Relaxed structures from a DFT study of these cases:
- Ga in place of one Co atom in the top plane of the ferromagnetic Co(0001) surface
- Ga in place of one Co atom 1.9 Å below the ferromagnetic Co(0001) surface
- Ga in place of one Co atom 4.0 Å below the ferromagnetic Co(0001) surface

They can include metastable forms, forms that only their symmetry keeps from distorting, and reference structures, such as a clean host or a free molecule. Many lattices were held, and may come from another functional. Learned potentials proposed many of the starting structures, and made any amorphous part.

A slab (53 Co and 1 Ga atoms, net moment 82.4 μB), relaxed in rev-vdW-DF2 with the first 18 atoms held:
54
Lattice="7.4199 0 0 -3.7099 6.4258 0 0 0 23.5" pbc="T T F"
Co 0 1.428 5.5
Co 2.473 1.428 5.5
Co 4.947 1.428 5.5
Co -1.237 3.57 5.5
Co 1.237 3.57 5.5
Co 3.71 3.57 5.5
Co -2.473 5.712 5.5
Co 0 5.712 5.5
Co 2.473 5.712 5.5
Co 1.237 0.714 7.497
Co 3.71 0.714 7.497
Co 6.183 0.714 7.497
Co 0 2.856 7.497
Co 2.473 2.856 7.497
Co 4.947 2.856 7.497
Co -1.237 4.998 7.497
Co 1.237 4.998 7.497
Co 3.71 4.998 7.497
Co 0.001 1.429 9.515
Co 2.473 1.425 9.51
Co 4.945 1.429 9.515
Co -1.237 3.57 9.513
Co 1.234 3.571 9.51
Co 3.712 3.571 9.51
Co -2.474 5.712 9.513
Co 0 5.712 9.513
Co 2.473 5.711 9.515
Co 1.234 0.713 11.497
Co 3.713 0.713 11.497
Co 6.183 0.714 11.489
Co -0.002 2.854 11.497
Co 2.473 2.856 11.481
Co 4.949 2.854 11.497
Co -1.237 4.998 11.483
Co 1.237 5.001 11.497
Co 3.71 5.001 11.497
Co -0.003 1.427 13.514
Co 2.473 1.432 13.497
Co 4.949 1.427 13.514
Co -1.237 3.58 13.499
Co 1.24 3.568 13.497
Co 3.707 3.568 13.497
Co -2.465 5.707 13.499
Co -0.009 5.707 13.499
Co 2.473 5.715 13.514
Co 2.473 2.856 15.431
Co 1.223 0.732 15.452
Co 3.723 0.732 15.451
Co 6.183 0.714 15.464
Co 0.009 2.836 15.452
Co 4.938 2.836 15.451
Co 1.259 5 15.451
Co 3.688 5 15.452
Ga -1.237 4.998 15.809

A slab (53 Co and 1 Ga atoms, net moment 82.7 μB), relaxed in rev-vdW-DF2 with the first 18 atoms held:
54
Lattice="7.4199 0 0 -3.7099 6.4258 0 0 0 23.5" pbc="T T F"
Co 0 1.428 5.5
Co 2.473 1.428 5.5
Co 4.947 1.428 5.5
Co -1.237 3.57 5.5
Co 1.237 3.57 5.5
Co 3.71 3.57 5.5
Co -2.473 5.712 5.5
Co 0 5.712 5.5
Co 2.473 5.712 5.5
Co 1.237 0.714 7.497
Co 3.71 0.714 7.497
Co 6.183 0.714 7.497
Co 0 2.856 7.497
Co 2.473 2.856 7.497
Co 4.947 2.856 7.497
Co -1.237 4.998 7.497
Co 1.237 4.998 7.497
Co 3.71 4.998 7.497
Co 0 1.428 9.505
Co 2.475 1.427 9.515
Co 4.944 1.427 9.515
Co -1.237 3.572 9.515
Co 1.237 3.572 9.515
Co 3.71 3.57 9.523
Co -2.472 5.71 9.515
Co 0 5.712 9.514
Co 2.472 5.71 9.515
Co 1.249 0.707 11.464
Co 3.71 0.711 11.495
Co 6.171 0.707 11.464
Co 0 2.87 11.464
Co 2.473 2.856 11.502
Co 4.946 2.856 11.502
Co -1.234 4.999 11.495
Co 1.234 4.999 11.495
Co 3.71 4.998 11.502
Ga 0 1.427 13.496
Co 2.508 1.425 13.531
Co 4.912 1.425 13.531
Co -1.251 3.601 13.531
Co 1.251 3.601 13.531
Co 3.71 3.57 13.526
Co -2.454 5.683 13.531
Co 0 5.712 13.532
Co 2.454 5.683 13.531
Co 1.257 0.701 15.521
Co 3.71 0.706 15.498
Co 6.163 0.701 15.521
Co 0 2.878 15.521
Co 2.475 2.856 15.469
Co 4.945 2.856 15.469
Co -1.23 5.001 15.498
Co 1.23 5.001 15.498
Co 3.71 4.995 15.469

A slab (53 Co and 1 Ga atoms, net moment 82.6 μB), relaxed in rev-vdW-DF2 with the first 18 atoms held:
54
Lattice="7.4199 0 0 -3.7099 6.4258 0 0 0 23.5" pbc="T T F"
Co 0 1.428 5.5
Co 2.473 1.428 5.5
Co 4.947 1.428 5.5
Co -1.237 3.57 5.5
Co 1.237 3.57 5.5
Co 3.71 3.57 5.5
Co -2.473 5.712 5.5
Co 0 5.712 5.5
Co 2.473 5.712 5.5
Co 1.237 0.714 7.497
Co 3.71 0.714 7.497
Co 6.183 0.714 7.497
Co 0 2.856 7.497
Co 2.473 2.856 7.497
Co 4.947 2.856 7.497
Co -1.237 4.998 7.497
Co 1.237 4.998 7.497
Co 3.71 4.998 7.497
Co -0.001 1.427 9.516
Co 2.473 1.431 9.519
Co 4.948 1.427 9.516
Co -1.237 3.556 9.479
Co 1.239 3.568 9.519
Co 3.707 3.568 9.519
Co -2.486 5.719 9.479
Co 0.012 5.719 9.479
Co 2.473 5.713 9.516
Co 1.219 0.742 11.504
Co 3.727 0.742 11.504
Co 6.183 0.714 11.502
Co 0.016 2.827 11.504
Co 4.931 2.827 11.504
Co 2.473 2.856 11.5
Ga -1.237 4.998 11.519
Co 1.269 4.999 11.504
Co 3.677 4.999 11.504
Co -0.003 1.426 13.539
Co 2.473 1.427 13.533
Co 4.95 1.426 13.539
Co 1.236 3.57 13.533
Co 3.71 3.57 13.533
Co 2.473 5.715 13.539
Co -1.237 3.554 13.571
Co -2.487 5.72 13.571
Co 0.013 5.719 13.571
Co 1.235 0.717 15.485
Co 3.711 0.717 15.485
Co 6.183 0.714 15.488
Co 0.002 2.853 15.485
Co 2.473 2.856 15.468
Co 4.945 2.853 15.485
Co -1.237 4.998 15.5
Co 1.24 4.997 15.485
Co 3.707 4.997 15.485
